Relaxed crystal structures

PmBi2 (Pnma), relaxed in r2SCAN:
{"group": "Pnma", "cell": {"a": 7.788, "b": 4.405, "c": 11.02}, "sites": [["Pm", "4c", 0.2025, 0.25, 0.1414], ["Bi", "4c", 0.1074, 0.25, 0.8194], ["Bi", "4c", 0.1293, 0.25, 0.4431]]}

ThBi2 (Pnma), relaxed in r2SCAN:
{"group": "Pnma", "cell": {"a": 8.032, "b": 4.47, "c": 10.813}, "sites": [["Th", "4c", 0.2164, 0.25, 0.1526], ["Bi", "4c", 0.0876, 0.25, 0.8371], ["Bi", "4c", 0.1197, 0.25, 0.4528]]}

ReGe2 (Pnma), relaxed in r2SCAN:
{"group": "Pnma", "cell": {"a": 6.685, "b": 3.285, "c": 8.416}, "sites": [["Re", "4c", 0.2557, 0.25, 0.1493], ["Ge", "4c", 0.057, 0.25, 0.8595], ["Ge", "4c", 0.1314, 0.25, 0.4367]]}

WGe2 (Pnma), relaxed in r2SCANh:
{"group": "Pnma", "cell": {"a": 6.355, "b": 3.458, "c": 8.511}, "sites": [["W", "4c", 0.2486, 0.25, 0.171], ["Ge", "4c", 0.0641, 0.25, 0.8688], ["Ge", "4c", 0.1338, 0.25, 0.4603]]}
